Relaxed structures: P63mc MoN(11-20) on P63/mmc Mg(0001)

2 cells of MoN(11-20) on 13 of Mg(0001), with [0001] along [7-5-20]; the film is strained by +0.5% and −1.2% in the plane and +0.5% along its normal. The learned potential PET-MAD placed the film on the substrate, for up to three pairs of terminations. DFT then relaxed up to 6 Å on each side of the interface, with the rest of the substrate held and the rest of the film rigid, and the same atoms of each slab alone.

The strained slab of P63mc MoN(11-20) alone (80 Mo and 80 N atoms), relaxed in r2SCAN+rVV10:
160
Lattice="-3.1418 10.8834 0 -7.8544 -8.1625 0 0 0 28" pbc="T T F"
N -6.811 0.699 6.905
N -2.884 4.78 6.906
Mo -8.715 0.586 7.021
Mo -6.978 2.891 7.027
Mo -4.787 4.668 7.021
N -7.042 4.871 6.954
Mo -3.051 6.972 7.027
N -3.114 8.952 6.954
N -8.68 2.299 8.149
N -4.753 6.381 8.149
N -9.306 -0.968 8.217
N -5.379 3.113 8.217
Mo -8.594 4.431 8.238
Mo -4.667 8.512 8.238
Mo -7.148 -0.9 8.346
Mo -3.22 3.182 8.346
N -5.809 -4.375 8.38
Mo -9.223 -3.047 8.4
N -5.087 -1.079 8.402
N -1.882 -0.294 8.38
Mo -5.295 1.034 8.4
Mo -10.762 2.398 8.402
N -1.16 3.002 8.402
Mo -6.835 6.48 8.402
Mo -5.354 -2.757 9.493
Mo -1.427 1.324 9.493
N -7.129 -6.854 9.645
N -3.202 -2.773 9.644
N -7.526 -2.561 9.627
N -3.599 1.52 9.627
Mo -7.019 2.788 9.594
Mo -3.092 6.87 9.594
N -6.814 0.63 9.739
Mo -8.947 0.735 9.715
N -2.887 4.711 9.739
Mo -5.02 4.816 9.715
N -7.227 4.872 9.739
N -3.3 8.953 9.739
Mo -7.396 -4.724 9.771
Mo -3.469 -0.643 9.771
Mo -10.713 2.401 11.046
Mo -6.786 6.483 11.046
N -5.764 -4.16 11.137
Mo -9.067 -3.107 11.054
N -5.11 -1.191 11.12
N -9.448 -0.942 11.1
N -1.837 -0.078 11.137
Mo -5.14 0.974 11.054
N -8.522 2.382 11.115
N -1.183 2.89 11.12
N -5.521 3.139 11.101
N -4.595 6.463 11.115
Mo -7.274 -0.927 11.169
Mo -3.346 3.155 11.169
Mo -8.847 4.522 11.183
Mo -4.92 8.604 11.183
Mo -7.405 -4.72 12.407
Mo -3.478 -0.638 12.407
Mo -8.937 0.715 12.421
Mo -5.009 4.796 12.421
N -6.768 0.652 12.545
N -2.841 4.733 12.545
N -7.247 -6.919 12.561
N -3.32 -2.838 12.561
N -7.658 -2.591 12.565
N -3.731 1.49 12.565
N -7.178 4.979 12.566
N -3.251 9.06 12.566
Mo -5.473 -2.641 12.693
Mo -1.546 1.44 12.693
Mo -7.003 2.808 12.695
Mo -3.076 6.889 12.695
Mo -7.1 -1.013 13.913
Mo -3.173 3.068 13.913
Mo -8.724 4.366 13.907
Mo -4.797 8.447 13.907
N -5.933 -4.334 14.008
N -4.941 -0.976 13.986
N -9.281 -0.729 14.007
N -2.006 -0.253 14.008
N -8.649 2.222 13.989
N -1.013 3.106 13.986
N -5.354 3.352 14.007
N -4.721 6.303 13.989
Mo -9.241 -2.889 14.082
Mo -5.314 1.193 14.082
Mo -10.835 2.464 14.099
Mo -6.908 6.545 14.099
Mo -5.417 -2.652 15.292
Mo -1.489 1.429 15.292
Mo -6.998 2.758 15.303
Mo -3.071 6.84 15.303
N -7.161 -6.83 15.426
N -3.234 -2.749 15.426
N -7.571 -2.504 15.448
N -6.855 0.563 15.443
N -3.644 1.578 15.448
N -2.927 4.645 15.443
N -7.265 4.891 15.446
N -3.338 8.972 15.446
Mo -7.396 -4.674 15.577
Mo -3.469 -0.593 15.577
Mo -9.007 0.76 15.575
Mo -5.08 4.841 15.575
Mo -9.096 -3.078 16.831
Mo -5.169 1.003 16.831
Mo -10.687 2.417 16.813
Mo -6.76 6.498 16.813
N -5.779 -4.126 16.885
N -5.117 -1.173 16.87
N -9.445 -0.905 16.886
Mo -7.271 -0.939 16.933
N -1.852 -0.045 16.885
N -8.509 2.414 16.871
N -1.189 2.908 16.87
Mo -3.344 3.142 16.933
N -5.517 3.176 16.886
Mo -8.884 4.587 16.923
N -4.582 6.495 16.871
Mo -4.957 8.668 16.923
Mo -7.415 -4.699 18.218
Mo -3.487 -0.617 18.218
Mo -8.985 0.75 18.241
Mo -5.057 4.831 18.241
N -6.808 0.678 18.268
N -2.88 4.76 18.268
N -7.213 4.944 18.271
N -3.286 9.025 18.271
N -7.264 -6.846 18.389
N -3.337 -2.765 18.389
N -7.633 -2.565 18.398
N -3.706 1.516 18.398
Mo -7.02 2.8 18.355
Mo -3.092 6.881 18.355
Mo -5.494 -2.614 18.598
Mo -1.567 1.467 18.598
N -5.808 -4.293 19.63
N -5.085 -0.954 19.637
Mo -7.191 -0.87 19.596
N -1.881 -0.212 19.63
N -1.158 3.127 19.637
Mo -3.264 3.211 19.596
Mo -8.696 4.515 19.622
Mo -4.769 8.596 19.622
Mo -9.337 -2.994 19.701
Mo -5.41 1.087 19.701
Mo -10.793 2.339 19.658
N -8.645 2.386 19.726
Mo -6.865 6.42 19.658
N -4.718 6.467 19.726
N -9.316 -0.859 19.791
N -5.389 3.222 19.791
Mo -9.045 0.805 20.935
Mo -7.047 2.793 20.922
Mo -5.118 4.886 20.935
Mo -3.119 6.875 20.922
N -6.959 0.702 21.055
N -3.032 4.783 21.055
N -7.171 4.872 21.083
N -3.244 8.954 21.083
